Relaxed structures from a DFT study of Hf on Ge's site at the extrinsic stacking fault on (111) in Ge (Fd-3m)

They can include metastable forms, forms that only their symmetry keeps from distorting, and reference structures, such as a clean host or a free molecule. Many lattices were held, and may come from another functional. Learned potentials proposed many of the starting structures, and made any amorphous part.

A periodic cell with the fault and a point defect at one site (167 Ge and 1 Hf atoms), relaxed in r2SCAN:
168
Lattice="12.0491 -6.9566 0 0 13.9131 0 0 0 22.9983" pbc="T T T"
Ge 6.024 -3.477 2.439
Ge 10.04 -3.479 2.44
Ge 4.017 0.002 2.441
Ge 8.034 0 2.442
Ge 2.011 3.477 2.44
Ge 6.027 3.479 2.439
Ge 10.043 3.477 2.44
Ge 0.001 6.954 2.439
Ge 4.018 6.957 2.442
Ge 8.034 6.958 2.44
Ge 2.007 10.433 2.44
Ge 0.001 0 2.584
Ge 8.032 -4.636 3.259
Ge 2.03 -1.171 3.302
Ge 6.025 -1.158 3.259
Ge 10.043 -1.161 3.259
Ge 0.001 2.342 3.302
Ge 4.02 2.32 3.259
Ge 8.036 2.32 3.259
Ge 2.01 5.796 3.259
Ge 6.028 5.798 3.259
Ge 10.023 5.786 3.303
Ge 0.001 9.273 3.259
Ge 4.017 9.277 3.259
Ge 8.032 -4.638 5.717
Ge 2.027 -1.171 5.75
Ge 6.026 -1.161 5.719
Ge 10.042 -1.158 5.719
Ge 0 2.34 5.75
Ge 4.017 2.319 5.718
Ge 8.031 2.318 5.719
Ge 2.008 5.799 5.719
Ge 6.023 5.795 5.719
Ge 0 9.274 5.717
Ge 4.019 9.274 5.719
Ge 10.022 5.786 5.75
Ge 10.04 -5.796 6.543
Ge 8.036 -2.318 6.539
Ge 2.011 1.161 6.543
Ge 6.025 1.158 6.539
Ge 10.041 1.161 6.539
Ge 4.016 4.638 6.539
Ge 2.01 8.117 6.539
Ge 6.026 8.114 6.539
Ge 0.001 11.592 6.543
Ge 4.032 -2.327 6.561
Ge 8.019 4.629 6.561
Ge 0.001 4.655 6.561
Ge 10.04 -5.796 9.022
Ge 4.023 -2.323 9.034
Ge 8.034 -2.319 9.019
Ge 2.01 1.16 9.022
Ge 6.025 1.159 9.019
Ge 10.042 1.16 9.019
Ge 0 4.645 9.034
Ge 4.017 4.637 9.019
Ge 8.027 4.634 9.034
Ge 2.009 8.116 9.019
Ge 6.026 8.116 9.019
Ge 0.001 11.592 9.022
Ge 8.031 -4.637 9.842
Ge 2.009 -1.16 9.841
Ge 6.028 -1.158 9.844
Ge 10.036 -1.157 9.844
Ge 0 2.319 9.841
Ge 4.017 2.319 9.842
Ge 8.032 2.313 9.844
Ge 2.012 5.799 9.844
Ge 6.02 5.799 9.844
Ge 10.04 5.796 9.841
Ge 0 9.273 9.842
Ge 4.016 9.27 9.844
Ge 8.032 -4.636 12.295
Ge 2.009 -1.159 12.294
Ge 6.027 -1.156 12.294
Ge 10.039 -1.159 12.294
Ge 0.001 2.318 12.294
Ge 4.02 2.321 12.295
Ge 8.036 2.316 12.294
Ge 2.013 5.797 12.294
Ge 6.024 5.801 12.294
Ge 10.043 5.798 12.294
Ge 0.001 9.273 12.295
Ge 4.016 9.273 12.294
Ge 6.02 -3.475 13.108
Ge 10.041 -3.478 13.113
Ge 0 0 13.118
Ge 4.017 0 13.113
Ge 8.033 0 13.12
Ge 2.009 3.478 13.113
Ge 6.03 3.481 13.109
Ge 10.041 3.478 13.113
Ge 0 6.951 13.109
Ge 4.017 6.956 13.12
Ge 8.033 6.957 13.113
Ge 2.009 10.435 13.113
Ge 6.015 -3.472 15.583
Ge 10.04 -3.479 15.592
Ge 0 0 15.598
Ge 4.017 0.001 15.592
Ge 8.033 0 15.598
Ge 2.01 3.478 15.592
Ge 6.036 3.484 15.583
Ge 10.042 3.477 15.592
Ge 0 6.944 15.583
Ge 4.017 6.956 15.598
Ge 8.033 6.958 15.592
Ge 2.008 10.434 15.592
Ge 8.021 -4.63 16.396
Ge 2.01 -1.16 16.418
Ge 6.024 -1.157 16.416
Ge 10.041 -1.162 16.416
Ge 0.001 2.32 16.418
Ge 4.03 2.326 16.395
Ge 8.037 2.319 16.416
Ge 2.01 5.795 16.416
Ge 6.027 5.799 16.416
Ge 10.041 5.797 16.418
Ge 0.001 9.261 16.396
Ge 4.015 9.276 16.416
Ge 8.011 -4.626 18.843
Ge 4.038 2.331 18.843
Ge 0 9.25 18.843
Ge 2.01 -1.161 18.876
Ge 6.023 -1.158 18.875
Ge 10.041 -1.162 18.875
Ge 0 2.32 18.876
Ge 8.035 2.319 18.875
Ge 2.009 5.795 18.875
Ge 6.026 5.798 18.875
Ge 10.039 5.795 18.876
Ge 4.015 9.275 18.875
Ge 10.012 -5.78 19.658
Ge 4.018 -2.319 19.696
Ge 8.031 -2.317 19.692
Ge 2.038 1.176 19.658
Ge 6.028 1.161 19.692
Ge 10.041 1.156 19.693
Ge 0.001 4.638 19.695
Ge 4.02 4.639 19.692
Ge 8.033 4.637 19.695
Ge 2.01 8.113 19.692
Ge 6.023 8.117 19.693
Ge 0.001 11.56 19.658
Ge 9.925 -5.73 22.104
Ge 2.125 1.226 22.105
Ge 0.001 11.46 22.104
Ge 4.015 -2.318 22.155
Ge 8.012 -2.298 22.153
Ge 10.035 1.131 22.154
Ge 6.053 1.168 22.153
Ge 0 4.635 22.155
Ge 8.035 4.638 22.154
Ge 4.038 4.657 22.153
Ge 2.017 8.086 22.153
Ge 5.998 8.125 22.154
Ge 6.021 -3.475 22.978
Ge 10.014 -3.443 22.974
Hf 0 -0.001 22.976
Ge 4.061 0.006 22.974
Ge 8.033 0 22.981
Ge 10.025 3.438 22.974
Ge 2.036 3.513 22.974
Ge 6.029 3.48 22.978
Ge 0.001 6.951 22.978
Ge 4.017 6.956 22.981
Ge 7.99 6.962 22.974
Ge 2.026 10.393 22.974
